Relaxed point defects in BiSbO4 (P-1)

Each is one defect in a periodic cell, named by the atoms that it adds and removes. Nearby atoms may have rearranged, and its site needn't be the most stable one. Unless it was free, the lattice is the bulk crystal's, which may come from another functional.

F in place of one O atom (Bi12FO47Sb12, charge -1), loosely relaxed in r2SCAN:
72
Lattice="-1.8875 5.4828 7.5721 6.0497 -0.0866 7.558 8.9429 5.6304 -7.5758" pbc="T T T"
O 8.001 5.771 -5.2
O 9.39 7.517 -3.298
O 4.996 2.833 -2.388
Sb 6.63 4.042 -2.272
O 8.244 5.143 -2.167
O 7.139 7.871 -1.624
Sb 8.902 6.925 -1.509
O 10.586 5.836 -1.27
O 9.917 8.53 -0.98
Bi 4.945 6.727 -0.808
Bi 12.616 6.727 -0.824
O 6.149 4.596 -0.387
O 1.031 0.714 0.178
O 8.496 6.481 0.373
Bi 9.739 4.379 0.788
O 4.766 2.578 1.028
O 4.434 8.087 1.025
O 11.743 5.21 1.29
O 4.129 5.279 1.295
Sb 5.773 4.175 1.529
Sb 5.464 9.639 1.539
O 7.537 3.266 1.603
O 7.243 8.729 1.601
Sb 0.564 1.448 2.224
O 6.454 5.922 2.212
Sb 8.06 7.043 2.257
O 9.678 8.262 2.393
F 2.604 3.058 2.555
O 2.138 0.226 2.692
O 9.364 5.666 2.731
Bi 4.259 1.377 2.896
Bi 3.79 6.963 2.921
Bi 11.527 6.992 2.871
O 5.405 3.534 3.397
O 5.03 8.995 3.411
O 8.033 1.957 4.167
O 7.732 7.513 4.157
Bi 8.976 9.613 4.649
Bi 1.543 3.984 4.691
Bi 9.232 4.004 4.676
O 11.377 5.34 4.804
O 3.733 5.365 4.805
O 11.105 10.901 4.818
O 10.771 8.297 5.131
O 3.414 2.758 5.174
Sb 5.025 3.98 5.292
Sb 12.4 9.5 5.289
O 6.646 5.11 5.376
O 5.819 2.248 5.896
O 5.526 7.8 5.942
Sb 7.567 1.264 5.985
Sb 7.282 6.889 5.999
O 1.344 5.781 6.238
O 8.96 5.809 6.262
O 8.528 2.87 6.538
O 8.295 8.472 6.498
Bi 3.339 6.652 6.75
O 4.551 4.555 7.156
O 11.884 10.01 7.173
O 6.899 6.459 7.927
Bi 8.066 4.409 8.33
Bi 0.486 4.333 8.38
O 3.438 2.462 8.633
O 2.543 5.15 8.873
Sb 4.266 4.179 9.114
O 6.093 3.742 9.346
O 4.709 6.073 9.766
Sb 6.423 7.035 9.821
O 8.035 8.253 9.998
O 7.778 5.687 10.276
O 3.74 3.464 10.946
O 5.067 4.994 12.775

F in place of one O atom (Bi28FO111Sb28, charge +1), relaxed in r2SCAN:
168
Lattice="9.5307 -5.4913 -7.5828 -1.0057 -11.1998 7.5616 -5.4619 -11.0351 -7.565" pbc="T T T"
O 3.184 -16.161 -12.928
Sb 4.71 -14.957 -12.939
O 4.497 -14.621 -11.005
Bi 5.69 -12.494 -10.474
O 0.45 -16.734 -10.309
O -0.135 -13.77 -9.995
O 3.667 -22.559 -9.796
Sb 1.769 -18.114 -9.845
O 3.376 -16.99 -9.794
Sb 1.475 -12.547 -9.838
O 3.077 -11.42 -9.785
O 2.561 -19.848 -9.228
O 2.271 -14.282 -9.243
Sb 4.298 -20.802 -9.123
Sb 4.016 -15.226 -9.132
Sb 3.717 -9.655 -9.122
O 5.691 -16.307 -8.88
O 5.403 -10.734 -8.895
O -2.601 -13.619 -8.62
O 5.028 -13.636 -8.638
Bi 0.363 -20.985 -8.396
Bi 0.084 -15.434 -8.391
Bi 7.422 -9.875 -8.385
O 1.597 -23.115 -7.96
O 1.321 -17.565 -7.956
O 8.375 -6.449 -7.953
O 1.003 -11.997 -7.949
O 3.922 -21.235 -7.216
O 3.618 -15.643 -7.221
O 3.323 -10.094 -7.216
Bi -3.018 -12.311 -6.88
Bi 4.855 -17.774 -6.763
Bi 4.574 -12.229 -6.783
Bi 4.294 -6.66 -6.779
O -0.085 -19.582 -6.553
O -0.398 -14.013 -6.555
O 7.269 -14.039 -6.553
O 6.977 -8.479 -6.552
O -0.628 -8.446 -6.535
O -0.478 -22.474 -6.287
O -0.753 -16.923 -6.284
O 6.595 -11.376 -6.279
O 6.317 -5.811 -6.27
O -1.079 -11.364 -6.247
Sb 1.201 -23.534 -6.052
O 2.975 -24.432 -5.959
Sb 0.932 -17.997 -6.049
Sb 0.619 -12.43 -6.036
Sb 7.993 -6.893 -6.049
O 2.68 -18.94 -5.948
O -5.251 -13.369 -5.937
O 2.372 -13.364 -5.946
O 2.112 -7.799 -5.94
O 1.851 -21.778 -5.379
O 1.564 -16.228 -5.381
O 1.251 -10.646 -5.373
Sb 3.471 -20.669 -5.328
Sb -4.466 -15.099 -5.324
Sb 3.166 -15.096 -5.331
Sb 2.888 -9.54 -5.329
O -2.565 -19.431 -5.17
O 5.08 -19.444 -5.18
O -2.852 -13.88 -5.19
O 4.78 -13.878 -5.182
O -3.131 -8.413 -5.197
O 4.5 -8.321 -5.178
O 4.795 -22.047 -4.866
O -3.145 -16.475 -4.856
O 4.485 -16.479 -4.865
O 4.197 -10.926 -4.866
O 3.921 -5.344 -4.858
F -3.557 -10.953 -4.812
Bi -0.735 -20.702 -4.696
Bi -1.029 -15.164 -4.693
Bi 6.609 -15.162 -4.696
Bi 6.321 -9.608 -4.691
Bi -1.186 -9.519 -4.672
Bi 6.025 -4.036 -4.682
O 0.784 -24.176 -4.193
O 0.483 -18.623 -4.193
O 0.189 -13.07 -4.183
O 7.835 -13.082 -4.188
O -0.082 -7.502 -4.182
O 7.552 -7.518 -4.192
O 3.161 -20.231 -3.415
O -4.761 -14.676 -3.394
O 2.859 -14.662 -3.417
O 2.569 -9.102 -3.418
O 2.29 -3.535 -3.404
Bi -2.947 -23.674 -2.96
Bi -3.265 -18.137 -2.912
Bi 4.376 -18.138 -2.914
Bi 4.085 -12.58 -2.918
Bi 3.799 -7.017 -2.92
Bi -3.575 -12.641 -2.838
O -0.857 -22.37 -2.745
O -1.151 -16.812 -2.739
O 6.493 -16.82 -2.747
O 6.201 -11.264 -2.75
O -1.446 -11.246 -2.746
O -1.733 -5.693 -2.731
O -1.438 -19.41 -2.425
O 6.206 -19.422 -2.428
O -1.742 -13.853 -2.404
O 5.911 -13.866 -2.43
O -2.015 -8.288 -2.435
O 5.621 -8.3 -2.435
Sb 0.176 -18.185 -2.281
Sb -0.127 -12.618 -2.273
Sb 7.516 -12.644 -2.276
O 1.777 -17.053 -2.236
O 1.481 -11.493 -2.226
Sb -0.415 -7.062 -2.25
O 1.192 -5.94 -2.23
O 0.96 -19.918 -1.661
O 0.662 -14.35 -1.654
O 0.375 -8.797 -1.662
Sb 2.413 -15.289 -1.561
O 8.314 -14.37 -1.638
Sb 2.125 -9.729 -1.557
Sb 1.83 -4.181 -1.563
O 0.091 -3.231 -1.644
Sb -4.931 -20.852 -1.537
O -3.252 -21.941 -1.307
O -3.542 -16.376 -1.296
O 4.095 -16.368 -1.328
O 3.804 -10.806 -1.327
O 3.518 -5.237 -1.331
O 3.721 -19.266 -1.055
O 3.43 -13.703 -1.056
O 3.137 -8.139 -1.06
O -3.912 -19.269 -1.039
O -4.215 -13.719 -1.029
Bi -1.223 -21.064 -0.837
Bi -1.508 -15.507 -0.812
Bi 6.114 -15.518 -0.83
Bi -1.82 -9.952 -0.821
O -0.262 -17.629 -0.39
O -0.578 -12.074 -0.381
O -0.86 -6.519 -0.369
O 2.031 -15.722 0.35
O 1.456 -4.601 0.349
O -5.302 -21.303 0.397
O 1.736 -10.161 0.354
Bi -4.337 -17.843 0.786
Bi 2.963 -12.294 0.768
Bi 2.688 -6.749 0.786
O -1.962 -14.107 1.029
O 5.695 -14.114 1.02
O -2.326 -16.997 1.303
O -2.645 -11.443 1.304
Sb -0.629 -18.047 1.516
Sb -0.96 -12.513 1.531
Sb -1.253 -6.96 1.538
O 0.794 -13.443 1.629
O 0.498 -7.889 1.637
O -0.009 -16.298 2.207
Sb 1.596 -15.169 2.238
O -0.319 -10.751 2.202
Sb 1.283 -9.62 2.247
O -0.609 -5.193 2.202
O 3.2 -13.939 2.393
O 2.606 -10.998 2.707
Bi -2.622 -15.216 2.895
O -1.401 -13.141 3.389
O 0.981 -9.194 4.169
Sb -1.718 -12.705 5.302
O -0.107 -11.582 5.369

One O vacancy (Bi12O47Sb12, charge +2), loosely relaxed in r2SCAN:
71
Lattice="-1.8875 5.4828 7.5721 6.0497 -0.0866 7.558 8.9429 5.6304 -7.5758" pbc="T T T"
O 8.018 5.874 -5.219
O 9.37 7.602 -3.414
O 5.009 2.807 -2.382
Sb 6.632 4.045 -2.277
O 8.23 5.177 -2.235
Sb 8.889 6.934 -1.562
O 7.141 7.865 -1.64
O 10.554 5.849 -1.332
O 9.871 8.563 -0.995
Bi 12.58 6.718 -0.886
Bi 4.975 6.71 -0.799
O 6.159 4.562 -0.383
O 8.498 6.481 0.332
O 0.95 0.963 0.353
Bi 9.742 4.386 0.778
O 4.472 8.084 1.026
O 4.613 2.625 1.101
O 11.761 5.208 1.29
O 4.161 5.317 1.254
Sb 5.787 4.166 1.538
Sb 5.476 9.663 1.515
O 7.5 3.148 1.589
O 7.266 8.798 1.623
Sb 0.534 1.454 2.245
O 6.469 5.92 2.192
Sb 8.063 7.055 2.208
O 9.687 8.282 2.326
O 2.242 0.64 2.596
O 1.755 5.684 2.719
O 9.382 5.678 2.682
Bi 11.479 6.947 2.889
Bi 3.847 7.003 2.921
Bi 4.456 1.278 2.952
O 5.35 3.587 3.395
O 5.038 9.046 3.386
O 7.801 7.484 4.143
O 8.048 1.902 4.175
Bi 9.258 3.982 4.605
Bi 8.957 9.53 4.661
Bi 1.562 4.144 4.779
O 11.349 5.317 4.806
O 11.123 10.883 4.772
O 3.676 5.384 4.932
O 3.387 2.789 5.106
O 10.771 8.3 5.134
Sb 5.014 3.988 5.307
O 6.624 5.116 5.34
Sb 12.409 9.496 5.296
O 5.777 2.216 5.83
O 5.535 7.793 5.921
Sb 7.53 1.324 6.034
Sb 7.278 6.866 5.979
O 8.944 5.746 6.324
O 1.305 5.833 6.376
O 8.505 2.933 6.498
O 8.3 8.458 6.466
Bi 3.378 6.706 6.799
O 4.665 4.502 7.234
O 11.899 10.057 7.171
O 6.958 6.405 7.925
Bi 8.237 4.476 8.189
Bi 0.521 4.333 8.367
O 3.452 2.366 8.635
O 2.581 5.055 8.955
Sb 4.295 4.031 9.126
O 6.162 3.206 9.311
O 4.86 5.841 9.785
Sb 6.485 6.973 9.835
O 8.061 8.223 10.002
O 3.851 3.41 10.977
O 5.074 5.016 12.942

One O vacancy (Bi12O47Sb12, charge +1, atomic moments summing to 0.8 μB), loosely relaxed in r2SCAN:
71
Lattice="-1.8875 5.4828 7.5721 6.0497 -0.0866 7.558 8.9429 5.6304 -7.5758" pbc="T T T"
O 8.101 5.944 -5.283
O 9.372 7.579 -3.367
O 5.015 2.817 -2.402
Sb 6.633 4.051 -2.267
O 8.241 5.165 -2.204
O 7.14 7.871 -1.617
Sb 8.898 6.931 -1.544
O 10.571 5.835 -1.302
O 9.907 8.541 -1.003
Bi 12.587 6.734 -0.859
Bi 4.964 6.726 -0.784
O 6.155 4.573 -0.376
O 1.043 0.908 0.305
O 8.512 6.49 0.352
Bi 9.769 4.394 0.782
O 4.51 8.131 1.034
O 4.617 2.622 1.077
O 11.788 5.238 1.294
O 4.151 5.312 1.283
Sb 5.781 4.158 1.535
Sb 5.519 9.716 1.534
O 7.512 3.167 1.572
O 7.28 8.79 1.635
Sb 0.691 1.516 2.241
O 6.469 5.914 2.196
Sb 8.065 7.047 2.233
O 9.681 8.277 2.378
O 2.207 0.303 2.687
O 1.739 5.694 2.709
O 9.386 5.674 2.698
Bi 4.384 1.264 2.94
Bi 3.844 7.017 2.911
Bi 11.5 6.981 2.892
O 5.381 3.553 3.387
O 5.058 9.084 3.394
O 8.056 1.918 4.164
O 7.78 7.477 4.161
Bi 9.258 3.999 4.626
Bi 8.955 9.544 4.674
Bi 1.548 4.088 4.751
O 11.354 5.33 4.829
O 3.699 5.386 4.866
O 3.396 2.769 5.079
O 10.773 8.311 5.165
Sb 5.01 3.981 5.282
O 6.624 5.107 5.338
Sb 12.414 9.502 5.303
O 5.794 2.226 5.846
O 5.534 7.796 5.926
Sb 7.551 1.31 6.01
Sb 7.271 6.853 5.995
O 8.94 5.741 6.334
O 1.33 5.82 6.311
O 8.517 2.927 6.49
O 8.291 8.435 6.503
Bi 3.366 6.677 6.771
O 4.568 4.503 7.178
O 11.932 10.083 7.176
O 6.906 6.359 7.921
Bi 8.205 4.421 8.242
Bi 0.507 4.319 8.388
O 3.337 2.417 8.623
O 2.561 5.098 8.917
Sb 4.254 4.062 9.104
O 6.058 3.296 9.264
O 4.796 5.904 9.784
Sb 6.462 6.978 9.823
O 8.057 8.214 9.97
O 3.788 3.433 10.969
O 2.19 5.266 12.37
O 5.089 5.004 12.888

One Bi vacancy (Bi11O48Sb12, charge -3), loosely relaxed in r2SCAN:
71
Lattice="-1.8875 5.4828 7.5721 6.0497 -0.0866 7.558 8.9429 5.6304 -7.5758" pbc="T T T"
O 8.043 5.961 -5.304
O 9.288 7.562 -3.409
O 5.023 2.814 -2.426
Sb 6.639 4.04 -2.286
O 8.186 5.226 -2.245
Sb 8.928 6.983 -1.582
O 7.212 8.003 -1.555
O 10.518 5.75 -1.39
Bi 4.973 6.747 -0.789
O 10.182 8.255 -0.812
O 6.178 4.573 -0.396
O 8.434 6.435 0.317
O 1.056 0.947 0.387
Bi 9.746 4.36 0.782
O 4.868 2.53 1.031
O 4.467 8.142 0.997
O 12.278 8.059 1.113
O 4.125 5.191 1.297
O 11.723 5.222 1.371
Sb 5.822 4.138 1.506
Sb 5.487 9.731 1.522
O 7.585 3.231 1.621
O 7.23 8.761 1.588
O 2.347 2.649 2.245
O 6.443 5.918 2.163
Sb 8.052 7.056 2.197
Sb 0.703 1.496 2.297
O 9.674 8.259 2.331
O 2.029 0.114 2.733
O 1.782 5.729 2.697
O 9.346 5.669 2.692
Bi 4.088 1.505 2.943
Bi 3.807 6.927 2.914
Bi 11.483 6.988 2.895
O 5.446 3.547 3.366
O 5.067 9.07 3.38
O 7.729 7.46 4.124
O 8.063 1.939 4.181
Bi 8.99 9.604 4.595
Bi 9.243 4.016 4.679
O 11.365 5.33 4.822
O 4.01 5.544 4.818
O 11.006 10.892 4.814
O 3.532 2.755 4.978
O 10.811 8.291 5.174
Sb 5.051 3.986 5.269
Sb 12.375 9.584 5.334
O 6.727 5.062 5.413
O 5.886 2.304 5.939
O 5.576 7.841 5.932
Sb 7.306 6.872 6.004
Sb 7.588 1.313 6.06
O 9.022 5.844 6.245
O 1.279 5.814 6.411
O 8.614 2.918 6.537
O 8.294 8.471 6.48
Bi 3.402 1.334 6.639
Bi 3.307 6.572 6.721
O 4.538 4.466 7.187
O 11.854 10.118 7.192
O 6.898 6.471 7.917
Bi 0.584 4.296 8.173
Bi 8.109 4.274 8.427
O 2.533 5.089 8.877
Sb 4.235 4.082 9.14
O 5.985 3.164 9.216
O 4.884 5.85 9.765
Sb 6.483 6.984 9.834
O 8.063 8.244 10.001
O 3.745 3.487 10.996
O 4.978 5.104 12.96

One Bi vacancy (Bi11O48Sb12, charge -2, atomic moments summing to 0.9 μB), loosely relaxed in r2SCAN:
71
Lattice="-1.8875 5.4828 7.5721 6.0497 -0.0866 7.558 8.9429 5.6304 -7.5758" pbc="T T T"
O 8.04 5.96 -5.299
O 9.304 7.556 -3.414
O 5.021 2.788 -2.413
Sb 6.644 4.032 -2.28
O 8.188 5.217 -2.245
Sb 8.926 6.983 -1.585
O 7.208 7.999 -1.566
O 10.516 5.748 -1.382
Bi 4.979 6.754 -0.81
O 10.176 8.26 -0.816
O 6.167 4.57 -0.399
O 8.434 6.433 0.319
O 1.051 0.933 0.383
Bi 9.746 4.372 0.775
O 4.891 2.5 0.993
O 4.471 8.13 1.009
O 4.12 5.166 1.315
O 11.725 5.218 1.378
Sb 5.835 4.14 1.501
Sb 5.489 9.731 1.522
O 7.588 3.223 1.624
O 7.233 8.767 1.588
O 2.357 2.642 2.235
O 6.439 5.917 2.163
Sb 8.049 7.055 2.198
Sb 0.702 1.492 2.291
O 9.674 8.259 2.328
O 2.037 0.11 2.721
O 1.789 5.717 2.695
O 9.342 5.668 2.703
Bi 3.802 6.945 2.888
Bi 11.493 6.994 2.892
Bi 4.073 1.48 2.963
O 5.418 3.548 3.349
O 5.058 9.04 3.385
O 7.72 7.466 4.128
O 8.07 1.942 4.189
Bi 8.982 9.599 4.604
Bi 9.245 4.037 4.676
O 11.363 5.313 4.816
O 4.011 5.585 4.84
O 11.014 10.904 4.805
O 3.53 2.769 4.982
O 10.811 8.298 5.166
Sb 5.052 3.991 5.266
Sb 12.381 9.59 5.332
O 6.726 5.06 5.392
O 5.882 2.32 5.952
Sb 7.305 6.865 6.007
O 5.561 7.826 5.968
Sb 7.579 1.324 6.063
O 9.022 5.836 6.24
O 1.295 5.832 6.412
O 8.289 8.464 6.486
Bi 3.394 1.337 6.644
O 8.612 2.928 6.555
Bi 3.302 6.58 6.721
O 4.539 4.525 7.183
O 11.837 10.11 7.187
O 6.903 6.442 7.921
Bi 0.58 4.283 8.196
Bi 8.102 4.271 8.436
O 3.338 2.444 8.682
O 2.544 5.114 8.852
Sb 4.241 4.092 9.142
O 5.992 3.169 9.197
O 4.882 5.856 9.777
Sb 6.485 6.979 9.841
O 8.07 8.232 9.997
O 3.749 3.495 10.993
O 4.989 5.11 12.964

One Sb vacancy (Bi12O48Sb11, charge -5), loosely relaxed in r2SCAN:
71
Lattice="-1.8875 5.4828 7.5721 6.0497 -0.0866 7.558 8.9429 5.6304 -7.5758" pbc="T T T"
O 8.097 5.964 -5.248
O 5.41 5.371 -2.714
O 5.043 2.792 -2.367
Sb 6.706 3.946 -2.247
O 8.378 4.808 -2.15
O 7 8.15 -1.475
O 10.723 5.559 -1.091
Bi 5.228 6.927 -0.879
Bi 12.341 6.932 -0.859
O 6.265 4.576 -0.369
O 1.05 1 0.324
O 8.478 6.594 0.501
Bi 9.614 4.685 0.588
Bi 9.47 9.74 0.645
O 4.84 2.55 0.944
O 4.561 8.148 0.97
O 12.331 7.983 1.217
O 4.125 5.187 1.313
Sb 5.816 4.139 1.498
O 11.684 5.274 1.495
Sb 5.454 9.795 1.549
O 7.552 3.19 1.598
O 7.203 8.835 1.71
Sb 0.74 1.503 2.216
O 2.378 2.722 2.254
O 6.425 5.882 2.264
Sb 8.021 7.08 2.287
O 9.681 8.298 2.347
O 2.111 0.142 2.603
O 1.722 5.664 2.696
Bi 4.097 1.36 2.844
Bi 3.814 6.999 2.837
O 9.359 5.753 2.899
Bi 11.435 7.023 3.01
O 5.444 3.499 3.337
O 4.977 9.04 3.362
O 0.524 1.898 4.084
O 8.028 1.922 4.139
O 7.619 7.529 4.166
Bi 9.33 4.083 4.642
Bi 1.45 3.737 4.725
O 3.471 2.727 4.838
O 3.822 5.392 4.786
Bi 8.58 9.744 4.768
Sb 5.052 3.961 5.212
O 10.642 8.408 5.181
O 6.687 5.039 5.363
Sb 12.265 9.651 5.353
O 5.847 2.285 5.862
O 5.493 7.619 5.918
Sb 7.575 1.331 6.005
Sb 7.309 6.818 6.02
O 9.018 5.823 6.18
O 1.289 5.837 6.295
O 8.581 2.921 6.497
O 8.205 8.438 6.551
O 1.629 2.931 6.707
Bi 3.341 6.562 6.733
O 4.517 4.378 7.139
O 11.8 10.293 7.247
O 6.887 6.385 7.913
Bi 8.173 4.297 8.338
O 2.511 5.027 8.823
Sb 4.228 4.059 9.127
O 6.004 3.207 9.193
O 4.863 5.859 9.695
Sb 6.496 6.993 9.802
O 8.08 8.189 9.972
O 3.739 3.577 11.006
O 2.142 5.451 12.384
O 5.009 5.069 12.964

One Sb vacancy (Bi12O48Sb11, charge -4, atomic moments summing to 0.9 μB), loosely relaxed in r2SCAN:
71
Lattice="-1.8875 5.4828 7.5721 6.0497 -0.0866 7.558 8.9429 5.6304 -7.5758" pbc="T T T"
O 8.102 5.942 -5.25
O 9.512 7.473 -3.483
O 5.419 5.389 -2.734
O 5.04 2.801 -2.395
Sb 6.704 3.956 -2.261
O 8.372 4.822 -2.159
O 6.995 8.161 -1.484
O 10.732 5.519 -0.991
Bi 5.234 6.924 -0.887
O 6.214 4.578 -0.389
O 1.052 1.003 0.315
O 8.439 6.421 0.505
Bi 9.687 4.608 0.691
O 4.857 2.542 0.951
O 4.56 8.145 0.959
O 12.366 7.973 1.215
O 4.118 5.187 1.329
Sb 5.812 4.148 1.488
Sb 5.475 9.772 1.546
O 7.578 3.237 1.558
O 11.674 5.23 1.55
O 7.221 8.782 1.661
Sb 0.745 1.487 2.211
O 2.383 2.706 2.252
O 6.394 5.905 2.29
Sb 8.017 7.053 2.302
O 9.676 8.245 2.28
O 2.11 0.109 2.579
O 1.727 5.71 2.698
Bi 4.116 1.364 2.841
Bi 3.831 6.984 2.826
O 9.348 5.712 2.881
Bi 11.443 7.059 3.026
O 5.466 3.492 3.328
O 5.022 9.012 3.358
O 8.049 1.967 4.124
O 7.673 7.546 4.194
Bi 1.436 3.715 4.722
Bi 9.318 4.102 4.689
O 3.474 2.753 4.837
O 3.848 5.413 4.764
Bi 8.567 9.797 4.802
Sb 5.063 3.973 5.201
O 10.622 8.41 5.185
O 6.703 5.049 5.352
Sb 12.243 9.666 5.36
O 5.841 2.288 5.854
O 5.491 7.631 5.913
Sb 7.568 1.338 5.991
Sb 7.294 6.827 6.034
O 9.015 5.857 6.205
O 1.279 5.838 6.275
O 8.571 2.928 6.506
O 8.173 8.47 6.623
Bi 3.384 1.339 6.717
O 1.615 2.909 6.705
Bi 3.334 6.57 6.711
O 4.528 4.389 7.134
O 11.8 10.309 7.257
O 6.856 6.377 7.912
Bi 0.524 4.152 8.22
Bi 8.159 4.294 8.36
O 2.518 5.031 8.81
Sb 4.235 4.069 9.122
O 6.013 3.218 9.234
O 4.856 5.872 9.71
Sb 6.482 7.012 9.787
O 8.085 8.233 9.869
O 3.703 3.583 10.999
O 2.096 5.451 12.395
O 4.984 5.091 12.934

One interstitial O atom (Bi12O49Sb12, charge -2), loosely relaxed in r2SCAN:
73
Lattice="-1.8875 5.4828 7.5721 6.0497 -0.0866 7.558 8.9429 5.6304 -7.5758" pbc="T T T"
O 8.108 5.871 -5.261
O 9.244 7.59 -3.428
O 4.995 2.845 -2.399
Sb 6.637 4.033 -2.288
O 8.237 5.182 -2.176
Sb 8.875 6.971 -1.563
O 7.107 7.876 -1.611
O 10.593 5.955 -1.386
Bi 12.581 6.773 -0.813
Bi 4.952 6.677 -0.737
O 6.224 4.477 -0.369
O 1.229 0.881 0.377
O 8.589 6.546 0.367
Bi 2.326 4.317 0.844
Bi 9.764 4.369 0.844
O 4.267 2.869 0.953
O 11.927 8.239 0.993
O 4.243 5.342 1.252
O 11.82 5.277 1.307
Sb 5.906 4.041 1.547
Sb 5.517 9.699 1.532
O 6.341 1.871 1.592
O 7.278 8.78 1.587
O 7.828 3.689 1.931
O 6.443 5.979 2.114
Sb 8.041 7.06 2.245
Sb 0.692 1.441 2.258
O 2.167 2.789 2.528
O 9.634 8.316 2.492
O 2.085 0.152 2.731
O 1.885 5.818 2.7
O 9.45 5.76 2.736
Bi 4.152 1.556 2.859
Bi 3.822 6.952 2.908
Bi 11.445 6.972 2.925
O 5.217 3.653 3.388
O 12.65 9.029 3.41
O 5.078 9.088 3.388
O 8.028 1.883 4.145
O 7.721 7.499 4.161
Bi 9.21 3.952 4.554
Bi 1.538 4.135 4.611
Bi 8.961 9.591 4.663
O 11.398 5.349 4.83
O 11.078 10.916 4.84
O 3.691 5.41 4.927
O 3.375 2.818 5.206
O 10.75 8.303 5.21
Sb 5 4.014 5.343
O 6.615 5.126 5.317
Sb 12.368 9.515 5.318
O 5.784 2.215 5.829
O 5.525 7.784 5.899
Sb 7.552 1.293 6.024
Sb 7.293 6.867 6.015
O 8.983 5.808 6.227
O 1.332 5.844 6.271
O 8.438 2.961 6.438
O 0.858 2.986 6.473
O 8.237 8.498 6.501
Bi 3.356 6.725 6.87
O 4.61 4.561 7.234
O 11.944 10.099 7.194
O 6.931 6.495 7.915
Bi 0.678 4.275 8.408
O 10.509 8.073 8.559
O 5.74 2.734 8.896
O 2.674 5.258 8.94
Sb 4.259 4.008 9.135
Sb 6.351 6.98 9.766
O 5.507 5.169 10.022
O 8.091 8.224 9.998
O 5.031 5.013 12.941

One interstitial Bi atom (Bi13O48Sb12, charge +5), loosely relaxed in r2SCAN:
73
Lattice="-1.8875 5.4828 7.5721 6.0497 -0.0866 7.558 8.9429 5.6304 -7.5758" pbc="T T T"
O 8.099 6.011 -5.347
O 9.314 7.503 -3.406
O 5.063 2.824 -2.544
Sb 6.631 4.059 -2.266
O 8.24 5.131 -2.277
O 7.073 7.844 -1.642
Sb 8.813 6.851 -1.539
O 10.519 5.84 -1.307
O 9.698 8.528 -1.067
O 2.741 2.927 -1.023
Bi 12.488 6.703 -0.793
Bi 4.967 6.755 -0.822
O 6.174 4.584 -0.403
O 1.189 0.935 0.379
O 8.483 6.413 0.358
Bi 9.815 4.397 0.76
Bi 9.436 9.884 0.864
O 5.139 2.397 1.097
O 11.842 5.367 1.174
O 4.067 4.945 1.418
Sb 5.965 4.111 1.476
Sb 5.58 9.814 1.466
O 7.276 8.787 1.588
O 7.702 3.296 1.735
O 6.412 5.928 2.126
Sb 0.747 1.486 2.248
O 2.482 2.637 2.2
Sb 8.043 7.026 2.232
O 9.655 8.244 2.396
O 2.106 0.152 2.722
O 1.792 5.637 2.743
O 9.395 5.674 2.72
Bi 4.351 1.1 2.9
Bi 11.492 6.973 2.882
Bi 3.986 7.34 2.87
Bi 3.284 4.218 3.259
O 5.045 9.204 3.338
O 5.379 3.628 3.431
O 7.67 7.456 4.141
O 8.021 1.926 4.189
Bi 9.312 4.062 4.518
Bi 8.866 9.582 4.612
Bi 0.657 4.091 4.747
O 11.338 5.343 4.847
O 4.059 5.493 4.777
O 11.007 10.852 4.778
O 3.443 2.975 5.068
O 10.692 8.258 5.173
Sb 12.262 9.463 5.303
Sb 5.171 3.975 5.502
O 6.806 5.007 5.619
O 5.486 7.782 5.918
O 5.88 2.254 6.044
Sb 7.271 6.946 6.019
Sb 7.623 1.35 6.07
O 1.258 5.715 6.199
O 8.957 5.842 6.358
O 8.234 8.533 6.483
Bi 3.274 6.739 6.724
O 11.945 10.196 7.131
O 4.644 4.618 7.27
Bi 7.977 4.393 7.888
O 6.893 6.512 7.966
O 10.524 8.202 8.513
O 3.278 2.463 8.595
O 2.587 5.075 8.927
Sb 4.287 4.023 9.133
O 6.057 3.156 9.256
O 4.946 5.752 9.923
Sb 6.49 6.988 9.856
O 8.097 8.219 10.049
O 3.841 3.427 11.009
O 4.927 5.05 12.939

One interstitial Bi atom (Bi13O48Sb12, charge +3), loosely relaxed in r2SCAN:
73
Lattice="-1.8875 5.4828 7.5721 6.0497 -0.0866 7.558 8.9429 5.6304 -7.5758" pbc="T T T"
O 8.093 5.996 -5.478
O 9.392 7.418 -3.515
O 5.087 2.81 -2.546
Sb 6.656 4.042 -2.245
O 8.26 5.142 -2.196
O 7.071 7.821 -1.77
Sb 8.865 6.919 -1.598
O 10.574 5.954 -1.301
O 2.831 2.884 -1
Bi 5.012 6.745 -0.825
Bi 12.598 6.741 -0.803
O 6.084 4.568 -0.387
O 1.268 0.752 0.293
O 8.523 6.549 0.339
Bi 9.774 4.418 0.738
Bi 9.5 9.781 0.775
O 4.487 8.178 1.005
O 5.179 2.351 1.102
O 11.784 5.244 1.313
Sb 5.863 4.109 1.529
O 4.01 4.918 1.519
Sb 5.547 9.739 1.503
O 7.281 8.78 1.598
O 7.657 3.348 1.703
O 2.498 2.482 2.048
Sb 0.815 1.385 2.144
O 6.404 5.933 2.123
Sb 8.031 7.036 2.238
O 9.655 8.231 2.427
O 2.096 -0.014 2.643
O 9.385 5.681 2.719
Bi 4.307 1.144 2.794
Bi 11.465 6.918 2.891
Bi 3.903 7.253 2.891
O 5.111 9.115 3.381
O 5.325 3.583 3.467
Bi 3.088 4.124 3.52
O 7.927 2.039 4.152
O 7.689 7.459 4.156
Bi 0.26 4.127 4.333
Bi 9.314 4.054 4.548
Bi 8.881 9.617 4.595
O 11.387 5.332 4.812
O 10.932 10.82 4.783
O 4.215 5.523 4.878
O 10.69 8.211 5.081
Sb 12.205 9.458 5.31
O 3.664 2.855 5.357
Sb 5.284 3.99 5.523
O 6.921 5.024 5.556
O 1.272 5.688 5.877
Sb 7.684 1.332 6.025
Sb 7.327 6.946 6.041
O 5.546 7.828 5.994
O 0.643 3.057 6.245
O 6.064 2.374 6.26
O 9.031 5.832 6.391
O 8.33 8.523 6.501
Bi 3.251 6.668 6.641
O 11.879 10.014 7.152
O 4.779 4.684 7.304
O 6.942 6.541 7.947
Bi 8.08 4.351 7.979
O 3.205 2.506 8.573
O 2.604 5.089 8.845
Sb 4.297 4.031 9.076
O 6.046 3.085 9.239
Sb 6.461 7.052 9.816
O 4.964 5.733 9.934
O 8.08 8.308 10.041
O 7.74 5.667 10.265
O 3.975 3.474 11.028
O 4.748 5.186 12.909
